Relaxed surfaces of BiO2BaBr (P4/nmm)

Miller indices refer to the conventional cell with roughly a = 4.2 Å, c = 12.0 Å. A slab's termination, or an adsorbate's site, needn't be the most stable one. Unless it was free, the lattice is the bulk crystal's, which may come from another functional.

A (001) slab (2 Ba, 2 Bi, 2 Br and 4 O atoms), relaxed in r2SCAN+rVV10:
10
Lattice="4.2401 0 0 0 4.2401 0 0 0 25.3352" pbc="T T F"
Br 1.06 1.06 7.845
Ba 3.18 3.18 9.205
O 3.18 1.06 10.873
O 1.06 3.18 10.873
Bi 1.06 1.06 11.619
Bi 3.18 3.18 13.716
O 3.18 1.06 14.462
O 1.06 3.18 14.462
Ba 1.06 1.06 16.13
Br 3.18 3.18 17.49

A (001) slab (4 Ba, 4 Bi, 4 Br and 8 O atoms), relaxed in r2SCAN+rVV10 with the first 10 atoms held:
20
Lattice="4.2401 0 0 0 4.2401 0 0 0 37.1773" pbc="T T F"
Bi 3.18 3.18 13.706
O 3.18 1.06 14.454
O 1.06 3.18 14.454
Ba 1.06 1.06 16.127
Br 3.18 3.18 17.435
Br 1.06 1.06 19.742
Ba 3.18 3.18 21.051
O 3.18 1.06 22.723
O 1.06 3.18 22.723
Bi 1.06 1.06 23.471
Br 1.06 1.06 7.845
Ba 3.18 3.18 9.205
O 3.18 1.06 10.873
O 1.06 3.18 10.873
Bi 1.06 1.06 11.619
Bi 3.18 3.18 25.558
O 3.18 1.06 26.304
O 1.06 3.18 26.304
Ba 1.06 1.06 27.972
Br 3.18 3.18 29.332
